Relaxed structures from a DFT study of Pb on C's site in SiC (P63mc)

They can include metastable forms and reference structures, such as a clean host or a free molecule. Learned potentials proposed many of the starting structures, and made any amorphous part.

A periodic cell (C91PbSi92, charge +1, atomic moments summing to 0.6 μB), relaxed in r2SCAN:
184
Lattice="1.5389 7.9964 10.0772 10.7724 7.9964 0 -9.2335 10.6619 0" pbc="T T T"
Si 6.155 5.341 0.009
Si -4.618 7.996 0.002
Si -1.547 7.979 0.016
Si 1.544 7.981 0.015
Si -0.004 10.649 0.011
Si -3.085 10.653 0.007
Si 3.073 10.657 0.002
Si -4.618 13.328 0.003
Si -1.54 13.322 0.008
Si 1.546 13.325 0.006
Si 4.628 13.321 0.011
Si 3.084 15.992 0.005
C 1.596 2.698 1.773
C 9.172 10.69 1.772
C 1.533 18.592 1.776
C 0 5.319 1.894
C 3.091 5.335 1.879
C -4.624 7.995 1.889
C -1.545 7.984 1.897
C 1.542 7.987 1.897
C 4.622 7.999 1.883
C 7.698 7.995 1.89
C -6.165 10.665 1.894
C -3.085 10.654 1.891
C -0.006 10.654 1.893
C 3.07 10.657 1.886
C 6.146 10.662 1.875
C -4.609 13.329 1.886
C -1.537 13.318 1.888
C 1.539 13.32 1.89
C 4.618 13.319 1.893
C 7.685 13.326 1.881
C -3.072 15.997 1.892
C -0.001 15.978 1.879
C 3.075 15.988 1.89
Si 10.77 9.775 2.054
Si -1.552 4.437 2.491
Si 1.558 4.447 2.5
Si -3.088 7.106 2.516
Si -0.001 7.1 2.521
Si 3.088 7.111 2.517
Si 6.156 7.109 2.52
Si -4.626 9.77 2.52
Si -1.546 9.764 2.519
Si 1.533 9.767 2.518
Si 4.608 9.774 2.51
Si 7.682 9.777 2.492
Si -6.145 12.45 2.503
Si -3.072 12.431 2.517
Si 0.001 12.431 2.52
Si 3.076 12.432 2.517
Si 6.152 12.434 2.515
Si -4.609 15.106 2.517
Si -1.541 15.092 2.515
Si 1.537 15.094 2.516
Si 4.614 15.097 2.515
Si -0.002 17.749 2.499
Si 3.066 17.761 2.499
C 1.605 4.542 4.407
C -0.005 7.104 4.412
C 3.097 7.144 4.408
C -4.631 9.772 4.411
C -1.547 9.764 4.409
C 1.523 9.77 4.408
C 4.581 9.779 4.404
C 7.595 9.764 4.405
C -6.056 12.448 4.412
C -3.047 12.418 4.408
C 0.006 12.428 4.411
C 3.075 12.432 4.41
C 6.147 12.437 4.411
C 9.201 12.474 4.405
C -4.602 15.108 4.412
C -1.561 15.061 4.409
C 1.534 15.085 4.413
C 4.622 15.086 4.409
C 7.679 15.12 4.41
C -0.067 17.66 4.41
C 3.087 17.721 4.413
C -3.085 17.765 4.413
Pb 1.566 20.437 4.38
Si 0.009 5.336 5.039
Si -1.544 7.994 5.034
Si 1.538 7.998 5.03
Si 4.621 8.011 5.034
Si -3.084 10.649 5.033
Si -0.011 10.654 5.03
Si 3.054 10.659 5.031
Si 6.081 10.666 5.036
Si -4.545 13.33 5.04
Si -1.531 13.301 5.034
Si 1.539 13.311 5.035
Si 4.608 13.319 5.035
Si 7.654 13.366 5.042
Si -0.037 15.911 5.042
Si 3.088 15.939 5.044
Si -3.073 15.988 5.039
Si 6.143 15.998 5.039
Si -6.107 16.055 5.035
Si -1.56 18.639 5.044
Si 4.617 18.663 5.046
Si 8.855 10.834 5.212
Si -7.35 13.542 5.199
Si 1.482 18.245 5.218
C 1.538 7.988 6.914
C -3.09 10.653 6.915
C -0.01 10.656 6.914
C 3.073 10.661 6.915
C 6.149 10.661 6.924
C -4.6 13.329 6.932
C -1.537 13.323 6.918
C 1.54 13.323 6.921
C 4.616 13.328 6.918
C 7.685 13.329 6.93
C 10.769 13.319 6.917
C -6.134 15.999 6.925
C -3.072 15.991 6.928
C -0.003 15.971 6.936
C 3.076 15.978 6.935
C 6.147 15.994 6.925
C 9.225 15.984 6.917
C -4.609 18.661 6.919
C -1.539 18.652 6.928
C 4.609 18.658 6.928
C 1.531 18.595 7.032
C -0.044 21.34 7.019
C 3.138 21.356 7.032
Si -0.008 8.876 7.532
Si 3.08 8.881 7.534
Si -1.556 11.548 7.53
Si 1.531 11.547 7.535
Si 4.616 11.555 7.537
Si -7.687 16.867 7.534
Si 7.653 11.573 7.62
Si -3.067 14.215 7.561
Si -0.002 14.196 7.563
Si 3.079 14.202 7.561
Si 6.148 14.223 7.558
Si 9.231 14.214 7.556
Si 1.536 16.823 7.627
Si -4.605 16.889 7.561
Si -1.538 16.871 7.564
Si 4.611 16.878 7.563
Si 7.689 16.878 7.552
Si -3.08 19.547 7.561
Si -0.019 19.529 7.59
Si 3.088 19.541 7.582
Si 6.154 19.547 7.557
Si 1.547 22.223 7.578
Si 4.666 22.235 7.621
C 3.08 8.881 9.422
C 1.536 11.549 9.422
C -1.571 11.562 9.408
C 4.643 11.566 9.411
C 6.158 14.221 9.449
C 7.695 16.88 9.447
C 10.766 16.875 9.42
C 6.147 19.545 9.449
C 3.08 24.841 9.412
C -3.077 14.219 9.453
C -0.001 14.203 9.456
C 3.079 14.205 9.455
C 9.235 14.213 9.45
C -4.614 16.886 9.456
C -1.537 16.875 9.456
C 1.536 16.851 9.496
C 4.612 16.877 9.455
C -3.079 19.548 9.455
C -0.007 19.538 9.47
C 3.073 19.541 9.466
C -1.548 22.222 9.487
C 1.538 22.204 9.461
C 4.641 22.217 9.491
Si 1.537 7.952 9.993
Si -0.039 10.678 9.989
Si 3.113 10.682 9.994
Si -1.546 13.325 10.068
Si 1.539 13.317 10.074
Si 4.626 13.329 10.069
Si 6.157 15.995 10.073
Si 9.235 15.991 10.068
Si -4.621 18.661 10.074
Si 7.685 18.659 10.062
Si 1.539 23.98 10.069

A periodic cell (C91PbSi92, charge +3, atomic moments summing to 0.6 μB), relaxed in r2SCAN:
184
Lattice="1.5389 7.9964 10.0772 10.7724 7.9964 0 -9.2335 10.6619 0" pbc="T T T"
Si 6.155 5.344 0.011
Si -4.619 7.995 0.001
Si -1.55 7.98 0.019
Si 1.546 7.981 0.018
Si -3.087 10.653 0.013
Si -0.005 10.652 0.021
Si 3.076 10.656 0.008
Si -4.619 13.328 0.002
Si -1.54 13.324 0.016
Si 1.543 13.325 0.015
Si 4.628 13.32 0.013
Si 3.082 15.995 0.003
C 1.606 2.7 1.756
C 9.175 10.688 1.764
C 1.534 18.597 1.77
C 0.002 5.318 1.889
C 3.091 5.333 1.877
C -4.622 7.995 1.888
C -1.544 7.985 1.898
C 1.541 7.986 1.897
C 4.62 7.997 1.883
C 7.697 7.997 1.888
C -6.163 10.665 1.891
C -3.084 10.656 1.894
C -0.005 10.656 1.897
C 3.071 10.658 1.889
C 6.147 10.663 1.876
C -4.608 13.329 1.887
C -1.536 13.323 1.894
C 1.539 13.324 1.894
C 4.617 13.323 1.895
C 7.688 13.323 1.882
C -3.072 15.999 1.893
C 0 15.986 1.883
C 3.074 15.994 1.892
Si 10.784 9.784 1.985
Si -1.548 4.434 2.473
Si 1.559 4.445 2.477
Si -3.084 7.104 2.511
Si -0.001 7.1 2.517
Si 3.086 7.109 2.511
Si 6.153 7.11 2.517
Si -4.622 9.769 2.516
Si -1.544 9.765 2.52
Si 1.534 9.767 2.519
Si 4.608 9.771 2.507
Si 7.682 9.778 2.477
Si -6.142 12.448 2.484
Si -3.07 12.432 2.514
Si 0.002 12.433 2.522
Si 3.076 12.433 2.518
Si 6.151 12.435 2.509
Si -4.607 15.106 2.511
Si -1.54 15.098 2.512
Si 1.537 15.097 2.514
Si 4.616 15.102 2.51
Si -0.001 17.759 2.482
Si 3.067 17.77 2.482
Pb 1.548 20.437 4.327
C 1.573 4.483 4.4
C -0.005 7.094 4.409
C 3.083 7.124 4.404
C -4.625 9.768 4.41
C -1.546 9.763 4.409
C 1.526 9.766 4.408
C 4.584 9.768 4.402
C 7.625 9.761 4.4
C -6.086 12.438 4.406
C -3.052 12.423 4.407
C 0.005 12.432 4.411
C 3.075 12.435 4.41
C 6.145 12.438 4.408
C 9.238 12.416 4.399
C -4.604 15.103 4.409
C -1.556 15.084 4.407
C 1.533 15.097 4.413
C 4.618 15.106 4.406
C 7.691 15.104 4.406
C -0.041 17.725 4.407
C -3.086 17.766 4.412
C 3.065 17.787 4.408
Si 0.007 5.336 5.048
Si -1.54 7.993 5.034
Si 1.533 7.995 5.03
Si 4.615 8.001 5.035
Si -3.078 10.649 5.035
Si -0.009 10.654 5.03
Si 3.053 10.659 5.03
Si 6.069 10.67 5.04
Si -4.536 13.336 5.045
Si -1.527 13.31 5.036
Si 1.538 13.311 5.037
Si 4.601 13.326 5.036
Si 7.645 13.358 5.049
Si -6.103 16.041 5.038
Si -3.075 15.992 5.043
Si 6.15 15.995 5.043
Si -0.03 15.916 5.051
Si 3.081 15.934 5.055
Si -1.575 18.64 5.057
Si 4.635 18.657 5.059
Si -7.292 13.547 5.24
Si 8.802 10.849 5.267
Si 1.493 18.182 5.283
C 1.536 7.986 6.912
C -3.088 10.655 6.915
C -0.009 10.659 6.912
C 3.075 10.662 6.912
C 6.153 10.659 6.921
C -4.607 13.327 6.932
C -1.539 13.327 6.916
C 1.54 13.329 6.92
C 4.619 13.332 6.915
C 7.69 13.323 6.931
C 10.767 13.316 6.919
C -6.142 15.99 6.922
C -3.077 15.99 6.928
C -0.003 15.982 6.937
C 3.074 15.988 6.937
C 6.152 15.994 6.924
C 9.225 15.984 6.915
C -4.614 18.657 6.917
C -1.543 18.653 6.933
C 4.612 18.656 6.932
C 1.53 18.612 7.04
C -0.04 21.334 7.03
C 3.119 21.341 7.022
Si -0.008 8.879 7.527
Si 3.077 8.881 7.529
Si 1.532 11.55 7.529
Si -1.555 11.551 7.529
Si 4.614 11.558 7.533
Si -7.69 16.87 7.535
Si 7.641 11.577 7.636
Si -3.066 14.215 7.564
Si -0.003 14.196 7.563
Si 3.08 14.201 7.561
Si 6.149 14.225 7.56
Si 9.231 14.219 7.559
Si 1.535 16.813 7.646
Si -4.608 16.888 7.562
Si -1.546 16.87 7.571
Si 4.62 16.875 7.569
Si 7.693 16.879 7.553
Si -3.089 19.544 7.564
Si -0.033 19.526 7.611
Si 3.101 19.533 7.602
Si 6.161 19.544 7.564
Si 1.542 22.231 7.593
Si 4.671 22.236 7.63
C 3.081 8.882 9.417
C -1.571 11.564 9.406
C 1.537 11.552 9.417
C 4.648 11.568 9.404
C 6.161 14.222 9.449
C 7.695 16.882 9.447
C 10.766 16.875 9.414
C 3.079 24.841 9.412
C -3.079 14.218 9.454
C -0.002 14.207 9.454
C 3.081 14.209 9.452
C 9.235 14.212 9.451
C -4.617 16.883 9.454
C -1.539 16.876 9.458
C 1.536 16.857 9.503
C 4.613 16.878 9.457
C -3.079 19.549 9.455
C -0.007 19.54 9.479
C 3.073 19.542 9.474
C 6.146 19.545 9.452
C -1.547 22.222 9.493
C 1.538 22.204 9.467
C 4.634 22.215 9.492
Si 1.536 7.954 9.975
Si -0.04 10.679 9.971
Si 3.118 10.685 9.971
Si -1.546 13.326 10.064
Si 1.54 13.32 10.066
Si 4.628 13.33 10.063
Si 6.158 15.995 10.073
Si 9.233 15.993 10.061
Si -4.621 18.66 10.066
Si 7.686 18.659 10.06
Si 1.538 23.982 10.071

A periodic cell (C47PbSi48, charge +4, net moment 2 μB), relaxed in HSE06:
96
Lattice="0 0 10.0772 9.2335 5.3309 0 0 10.6619 0" pbc="T T T"
Si 3.094 5.349 0.006
Si 6.154 5.328 0.001
Si 1.55 7.979 0.006
Si 4.599 7.998 0.004
Si 6.148 10.678 0.004
Si 4.641 13.33 0.006
Si 7.689 13.308 0.005
C 1.588 2.694 1.815
C 7.651 8.019 1.811
C 9.231 15.944 1.816
Si 0.002 1.78 1.923
C 0.003 5.326 1.896
C 3.091 5.339 1.888
C 6.161 5.333 1.898
C 1.538 7.99 1.891
C 4.612 8.003 1.887
C 3.075 10.665 1.896
C 6.151 10.661 1.889
C 4.63 13.332 1.889
C 7.697 13.316 1.888
Si 4.62 4.444 2.511
Si 1.556 4.464 2.49
Si -0.001 7.104 2.511
Si 3.079 7.113 2.499
Si 6.136 7.108 2.485
Si 1.543 9.761 2.482
Si 4.613 9.774 2.509
Si 7.688 9.781 2.479
Si 3.103 12.442 2.488
Si 6.159 12.434 2.499
Si 7.683 15.082 2.49
Pb 0.019 1.771 4.354
C 4.623 4.446 4.41
C 1.579 4.509 4.403
C 3.072 7.13 4.393
C 6.104 7.1 4.402
C 1.533 9.786 4.401
C 4.603 9.776 4.411
C 7.708 9.759 4.4
C 3.135 12.441 4.402
C 6.161 12.414 4.393
C 9.229 12.427 4.411
C 7.65 15.04 4.404
Si 3.126 5.388 5.045
Si 4.538 8.021 5.047
Si 7.672 13.244 5.047
Si 4.681 13.34 5.045
Si 0.015 5.338 5.061
Si 6.139 5.316 5.062
Si 1.539 7.939 5.05
Si 3.083 10.67 5.06
Si 6.099 10.693 5.051
Si 1.977 2.932 5.238
Si 7.206 8.241 5.264
Si 9.187 15.466 5.259
C 0.004 5.334 6.927
C 3.091 5.343 6.924
C 6.152 5.327 6.928
C 1.541 7.989 6.924
C 4.609 8.002 6.924
C 3.082 10.662 6.927
C 6.152 10.664 6.923
C 4.633 13.33 6.923
C 7.695 13.313 6.925
C 1.58 2.689 7.004
C 7.678 8.003 6.99
C 9.232 15.961 7.001
Si 0.012 3.587 7.57
Si 3.15 3.594 7.61
Si 1.55 6.213 7.572
Si 4.623 6.228 7.573
Si 7.665 6.196 7.575
Si 0.002 8.806 7.615
Si 3.07 8.887 7.572
Si 6.091 8.923 7.613
Si 1.571 11.539 7.57
Si 7.694 11.54 7.572
Si 4.616 11.56 7.571
Si 6.168 14.212 7.573
C 0.005 3.556 9.445
C 7.694 6.217 9.445
C 1.544 11.551 9.446
C 3.126 3.58 9.462
C 1.547 6.211 9.457
C 4.628 6.23 9.456
C 0.003 8.839 9.463
C 3.07 8.888 9.456
C 6.121 8.907 9.459
C 7.694 11.539 9.456
C 4.615 11.559 9.456
C 6.171 14.217 9.457
Si 1.586 2.692 9.99
Si 7.658 8.018 9.988
Si 0.001 10.616 9.99
Si 0.004 5.335 10.076
Si 3.083 10.661 10.076

A periodic cell (C47PbSi48, charge +3, net moment 1 μB), relaxed in HSE06:
96
Lattice="0 0 10.0772 9.2335 5.3309 0 0 10.6619 0" pbc="T T T"
Si 0.008 5.33 0.006
Si 3.102 5.348 0.011
Si 6.162 5.332 0.01
Si 1.55 7.979 0.017
Si 4.604 8.004 0.014
Si 3.083 10.665 0.006
Si 6.149 10.676 0.015
Si 4.645 13.335 0.011
Si 7.697 13.308 0.015
C 1.619 2.71 1.772
C 7.649 8.025 1.788
C 0.004 10.604 1.79
C 0.008 5.324 1.904
C 3.098 5.343 1.895
C 6.169 5.336 1.906
C 1.544 7.992 1.903
C 4.617 8.005 1.898
C 3.077 10.669 1.903
C 6.157 10.663 1.902
C 4.639 13.335 1.896
C 7.703 13.317 1.899
Si 0.028 1.792 1.986
Si 3.099 1.791 2.487
Si 4.628 4.447 2.518
Si 1.565 4.452 2.488
Si 0.005 7.101 2.519
Si 3.084 7.116 2.511
Si 6.153 7.116 2.492
Si 1.534 9.773 2.488
Si 4.615 9.778 2.518
Si 7.694 9.766 2.486
Si 6.166 12.435 2.511
Si 7.702 15.092 2.495
Pb 0.016 1.774 4.311
C 4.626 4.446 4.416
C 1.58 4.498 4.407
C 3.071 7.134 4.404
C 6.106 7.101 4.413
C 7.715 9.742 4.411
C 1.524 9.8 4.412
C 4.604 9.776 4.418
C 3.135 12.444 4.407
C 6.168 12.411 4.404
C 9.231 12.424 4.419
C 7.658 15.046 4.415
Si 3.123 5.384 5.048
Si 4.681 13.338 5.048
Si 0.017 5.329 5.064
Si 6.143 5.318 5.064
Si 1.534 7.951 5.057
Si 4.55 8.019 5.054
Si 3.082 10.674 5.063
Si 6.111 10.68 5.058
Si 7.679 13.254 5.053
Si 1.95 2.91 5.245
Si 7.259 8.197 5.289
Si 9.181 15.523 5.287
C 0.007 5.331 6.933
C 3.095 5.344 6.926
C 6.157 5.328 6.934
C 1.542 7.989 6.932
C 4.61 8.004 6.932
C 3.083 10.664 6.933
C 6.153 10.664 6.932
C 4.638 13.33 6.926
C 7.699 13.311 6.933
C 1.588 2.691 7.018
C 7.659 8.013 7.037
C 9.232 15.942 7.042
Si 0.011 3.582 7.582
Si 3.154 3.595 7.611
Si 1.553 6.212 7.576
Si 4.626 6.23 7.578
Si 7.67 6.199 7.596
Si 0.004 8.806 7.63
Si 3.071 8.887 7.578
Si 6.094 8.923 7.629
Si 1.568 11.54 7.582
Si 7.696 11.539 7.579
Si 4.619 11.561 7.576
Si 6.173 14.213 7.578
C 0.01 3.558 9.45
C 3.142 3.588 9.453
C 1.553 6.211 9.464
C 4.634 6.234 9.464
C 7.696 6.217 9.457
C 0.008 8.828 9.469
C 3.072 8.888 9.465
C 6.115 8.914 9.467
C 7.697 11.538 9.465
C 1.549 11.553 9.45
C 4.619 11.562 9.464
C 6.179 14.218 9.464
Si 1.601 2.699 9.993
Si 7.657 8.021 10.001
Si 0.005 10.612 10.002

A periodic cell (C47PbSi48, charge +2), relaxed in HSE06:
96
Lattice="0 0 10.0772 9.2335 5.3309 0 0 10.6619 0" pbc="T T T"
Si 0.005 5.327 0.01
Si 3.1 5.347 0.018
Si 6.159 5.332 0.014
Si 1.545 7.98 0.018
Si 4.6 8.005 0.015
Si 3.076 10.667 0.009
Si 6.145 10.674 0.018
Si 4.642 13.337 0.018
Si 7.694 13.307 0.015
C 1.605 2.703 1.783
C 7.637 8.022 1.787
C 9.227 15.926 1.785
C 0.003 5.321 1.907
C 3.093 5.345 1.9
C 6.162 5.334 1.908
C 1.536 7.992 1.905
C 4.607 8.005 1.897
C 3.07 10.669 1.906
C 6.151 10.659 1.904
C 4.637 13.332 1.9
C 7.697 13.312 1.897
Si 0.006 1.777 2.017
Si 3.095 1.793 2.506
Si 4.621 4.445 2.526
Si 1.562 4.451 2.507
Si 3.076 7.117 2.519
Si 6.142 7.114 2.501
Si 1.524 9.775 2.492
Si 4.607 9.777 2.524
Si 7.69 9.758 2.492
Si 6.161 12.43 2.519
Si 9.232 12.429 2.525
Si 7.692 15.086 2.502
Pb 0.051 1.797 4.354
C 4.617 4.444 4.421
C 1.606 4.539 4.417
C 6.053 7.094 4.416
C 3.058 7.151 4.41
C 7.717 9.717 4.416
C 1.501 9.819 4.415
C 4.597 9.776 4.422
C 6.173 12.394 4.41
C 9.225 12.422 4.423
C 3.179 12.452 4.417
C 7.623 15.007 4.415
Si 3.117 5.397 5.049
Si 4.685 13.329 5.05
Si 0.025 5.321 5.06
Si 6.129 5.312 5.06
Si 1.52 7.967 5.056
Si 4.536 8.022 5.056
Si 3.076 10.69 5.059
Si 6.115 10.663 5.058
Si 7.67 13.243 5.054
Si 1.917 2.898 5.229
Si 7.259 8.141 5.27
Si 9.129 15.553 5.261
C 0.005 5.33 6.934
C 6.152 5.328 6.936
C 3.096 5.35 6.933
C 1.538 7.992 6.933
C 4.605 8.007 6.937
C 3.079 10.667 6.933
C 6.151 10.662 6.934
C 4.641 13.332 6.933
C 7.697 13.309 6.936
C 1.612 2.709 7.045
C 7.654 8.01 7.034
C 9.224 15.946 7.034
Si 0.019 3.575 7.579
Si 3.15 3.595 7.618
Si 1.552 6.213 7.576
Si 4.622 6.233 7.579
Si 7.667 6.2 7.595
Si 0 8.814 7.622
Si 3.067 8.891 7.578
Si 6.096 8.92 7.624
Si 7.695 11.537 7.578
Si 1.564 11.555 7.577
Si 4.617 11.564 7.576
Si 6.17 14.211 7.579
C 0.005 3.557 9.453
C 3.144 3.591 9.466
C 1.549 6.21 9.467
C 4.631 6.236 9.467
C 7.691 6.216 9.458
C 0.004 8.828 9.464
C 3.067 8.89 9.466
C 6.112 8.914 9.466
C 7.694 11.536 9.466
C 1.544 11.552 9.451
C 4.615 11.562 9.467
C 6.177 14.219 9.467
Si 1.597 2.699 10.005
Si 7.654 8.02 10.006
Si 0.001 10.612 10.005

A periodic cell (C47PbSi48), relaxed in HSE06:
96
Lattice="0 0 10.0772 9.2335 5.3309 0 0 10.6619 0" pbc="T T T"
Si 4.636 2.676 0.008
Si 0.001 5.32 0.002
Si 3.098 5.34 0.008
Si 6.165 5.336 0.002
Si 1.54 7.974 0.008
Si 4.599 8.008 0.007
Si 3.07 10.667 0.002
Si 6.138 10.672 0.008
Si 7.696 13.306 0.007
C 1.597 2.698 1.785
C 7.636 8.029 1.782
C 0 10.593 1.782
C 4.631 2.674 1.888
C 0 5.317 1.895
C 3.093 5.337 1.888
C 6.167 5.337 1.896
C 1.539 7.979 1.888
C 4.603 8.005 1.887
C 3.067 10.667 1.895
C 6.141 10.67 1.888
C 7.696 13.31 1.887
Si 9.231 7.106 2.083
Si 3.088 1.79 2.508
Si 1.556 4.443 2.508
Si 4.626 4.447 2.521
Si -0.001 7.095 2.521
Si 3.077 7.106 2.522
Si 6.144 7.122 2.508
Si 1.532 9.754 2.508
Si 4.605 9.779 2.521
Si 7.675 9.775 2.508
Si 6.155 12.439 2.522
Si 7.701 15.086 2.508
Pb 0.001 1.777 4.399
C 1.604 4.534 4.41
C 4.632 4.45 4.413
C 0.001 7.089 4.413
C 3.079 7.106 4.407
C 6.045 7.121 4.41
C 1.588 9.666 4.41
C 4.601 9.782 4.413
C 7.626 9.867 4.41
C 3.191 12.447 4.41
C 6.156 12.441 4.407
C 7.651 15.002 4.41
Si 0 5.322 5.035
Si 6.165 5.335 5.034
Si 3.125 5.378 5.037
Si 1.558 7.929 5.037
Si 4.555 8.014 5.037
Si 3.071 10.665 5.035
Si 6.108 10.71 5.037
Si 4.683 13.344 5.037
Si 7.679 13.264 5.037
Si 1.882 2.861 5.181
Si 7.356 8.195 5.18
Si 0.005 10.269 5.18
C 0.001 5.325 6.92
C 3.099 5.343 6.927
C 6.162 5.333 6.92
C 1.541 7.971 6.928
C 4.598 8.007 6.928
C 3.074 10.664 6.92
C 6.136 10.675 6.927
C 4.639 13.338 6.927
C 7.696 13.304 6.928
C 1.604 2.702 7.021
C 7.631 8.033 7.021
C 0.001 10.587 7.02
Si 0.002 3.563 7.556
Si 3.136 3.586 7.6
Si 1.549 6.203 7.562
Si 4.628 6.234 7.562
Si 7.689 6.215 7.556
Si 0.003 8.82 7.6
Si 3.062 8.885 7.562
Si 6.102 8.918 7.6
Si 1.548 11.546 7.557
Si 7.688 11.534 7.562
Si 4.609 11.566 7.562
Si 6.175 14.216 7.562
C 0.002 3.556 9.438
C 7.695 6.218 9.438
C 1.543 11.549 9.438
C 3.133 3.584 9.456
C 1.548 6.203 9.456
C 4.63 6.234 9.457
C 0.003 8.824 9.455
C 3.062 8.888 9.456
C 6.105 8.916 9.455
C 7.69 11.534 9.456
C 4.607 11.565 9.456
C 6.176 14.219 9.457
Si 1.582 2.689 10.01
Si 7.653 8.021 10.008
Si 0.001 10.612 10.009

A periodic cell (C47PbSi48, charge -1, net moment 1 μB), relaxed in HSE06:
96
Lattice="0 0 10.0772 9.2335 5.3309 0 0 10.6619 0" pbc="T T T"
Si 4.638 2.677 0.005
Si 0.003 5.322 0
Si 3.1 5.342 0.005
Si 6.167 5.336 0
Si 1.542 7.976 0.005
Si 4.602 8.009 0.004
Si 3.073 10.668 0
Si 6.141 10.674 0.005
Si 7.699 13.307 0.004
C 1.596 2.697 1.784
C 7.638 8.03 1.779
C 0.002 10.595 1.78
C 4.63 2.672 1.887
C 0.001 5.319 1.892
C 3.091 5.337 1.887
C 6.165 5.335 1.893
C 1.54 7.981 1.887
C 4.605 8.004 1.887
C 3.07 10.667 1.891
C 6.144 10.67 1.887
C 7.696 13.312 1.887
Si 9.231 7.106 2.102
Si 3.086 1.788 2.511
Si 1.553 4.442 2.511
Si 4.625 4.447 2.523
Si 0 7.095 2.523
Si 3.078 7.106 2.527
Si 6.147 7.12 2.511
Si 1.533 9.758 2.51
Si 4.606 9.779 2.523
Si 7.679 9.774 2.51
Si 6.155 12.439 2.527
Si 7.702 15.09 2.511
C 1.597 4.533 4.409
C 4.632 4.451 4.413
C 0 7.088 4.411
C 3.076 7.103 4.409
C 6.041 7.118 4.406
Pb 9.211 7.096 4.427
C 1.594 9.671 4.405
C 4.6 9.783 4.411
C 7.632 9.87 4.405
C 3.188 12.442 4.409
C 6.153 12.439 4.409
C 7.646 15.001 4.407
Si 6.165 5.336 5.033
Si 3.124 5.372 5.04
Si 1.553 7.935 5.039
Si 4.556 8.016 5.042
Si 3.07 10.663 5.035
Si 6.111 10.703 5.04
Si 9.231 10.653 5.035
Si 4.677 13.346 5.04
Si 7.683 13.264 5.041
Si 1.885 2.863 5.186
Si 7.329 8.21 5.194
Si 0.004 10.238 5.193
C 0 5.326 6.923
C 3.095 5.342 6.928
C 6.162 5.333 6.921
C 1.544 7.971 6.927
C 4.596 8.004 6.928
C 3.075 10.663 6.923
C 6.137 10.678 6.927
C 4.636 13.335 6.928
C 7.692 13.305 6.928
C 1.6 2.7 7.024
C 7.633 8.035 7.029
C 0.004 10.589 7.028
Si 0.004 3.557 7.554
Si 3.134 3.585 7.587
Si 1.553 6.206 7.562
Si 4.624 6.237 7.557
Si 7.696 6.219 7.555
Si 0.003 8.817 7.585
Si 3.067 8.878 7.558
Si 6.098 8.92 7.585
Si 1.544 11.55 7.554
Si 7.684 11.542 7.558
Si 4.614 11.566 7.562
Si 6.176 14.211 7.557
C 0.005 3.558 9.44
C 7.695 6.219 9.44
C 1.546 11.551 9.439
C 3.136 3.586 9.45
C 1.55 6.204 9.457
C 4.632 6.235 9.454
C 0.006 8.823 9.45
C 3.066 8.889 9.455
C 6.106 8.92 9.45
C 7.693 11.536 9.455
C 4.61 11.565 9.457
C 6.178 14.22 9.454
Si 1.585 2.691 10.006
Si 7.654 8.023 10.003
Si 0.004 10.612 10.003

A periodic cell (C47PbSi48, charge +1, net moment 1 μB), relaxed in HSE06:
96
Lattice="0 0 10.0772 9.2335 5.3309 0 0 10.6619 0" pbc="T T T"
Si 0.003 5.324 0
Si 3.098 5.344 0.006
Si 6.162 5.333 0.001
Si 1.543 7.977 0.006
Si 4.6 8.006 0.004
Si 3.074 10.667 0
Si 6.142 10.673 0.005
Si 4.639 13.336 0.007
Si 7.695 13.306 0.005
C 1.602 2.701 1.775
C 7.636 8.026 1.776
C 9.231 15.925 1.777
C 0.001 5.319 1.895
C 3.092 5.341 1.887
C 6.164 5.335 1.896
C 1.538 7.986 1.889
C 4.606 8.004 1.886
C 3.069 10.668 1.894
C 6.146 10.664 1.889
C 4.633 13.333 1.888
C 7.696 13.311 1.886
Si 0.003 1.777 2.035
Si 3.09 1.791 2.5
Si 1.558 4.447 2.501
Si 4.623 4.445 2.517
Si 3.077 7.111 2.514
Si 6.144 7.118 2.498
Si 1.528 9.764 2.496
Si 4.606 9.777 2.516
Si 7.682 9.767 2.495
Si 6.157 12.434 2.514
Si 9.232 12.427 2.516
Si 7.697 15.086 2.499
Pb 0.033 1.782 4.36
C 4.624 4.447 4.411
C 1.605 4.54 4.407
C 3.071 7.127 4.401
C 6.05 7.107 4.407
C 1.548 9.729 4.409
C 4.599 9.779 4.411
C 7.663 9.803 4.409
C 3.183 12.449 4.408
C 6.162 12.417 4.401
C 9.23 12.422 4.411
C 7.636 15.001 4.407
Si 0.011 5.324 5.04
Si 6.147 5.322 5.041
Si 3.123 5.388 5.037
Si 1.541 7.948 5.04
Si 4.546 8.018 5.04
Si 3.073 10.674 5.04
Si 6.112 10.687 5.04
Si 4.683 13.336 5.037
Si 7.674 13.251 5.04
Si 1.904 2.886 5.2
Si 7.302 8.172 5.22
Si 9.182 15.57 5.216
C 0.003 5.327 6.921
C 3.097 5.346 6.924
C 6.157 5.33 6.922
C 1.54 7.981 6.924
C 4.601 8.007 6.926
C 3.076 10.665 6.921
C 6.143 10.668 6.924
C 4.64 13.334 6.924
C 7.695 13.305 6.926
C 1.61 2.706 7.027
C 7.643 8.021 7.02
C 9.23 15.929 7.022
Si 0.012 3.569 7.561
Si 3.144 3.591 7.603
Si 1.55 6.208 7.562
Si 4.625 6.233 7.565
Si 7.678 6.206 7.569
Si 0.001 8.815 7.605
Si 3.064 8.887 7.564
Si 6.099 8.918 7.605
Si 1.556 11.55 7.56
Si 7.691 11.535 7.564
Si 4.613 11.563 7.562
Si 6.173 14.213 7.564
C 0.004 3.557 9.439
C 7.693 6.217 9.442
C 1.544 11.55 9.438
C 3.139 3.588 9.455
C 1.548 6.206 9.455
C 4.63 6.234 9.456
C 0.003 8.825 9.454
C 3.065 8.889 9.455
C 6.108 8.915 9.454
C 7.692 11.535 9.455
C 4.611 11.563 9.455
C 6.176 14.218 9.456
Si 1.591 2.694 9.998
Si 7.654 8.021 9.998
Si 0.002 10.611 9.999
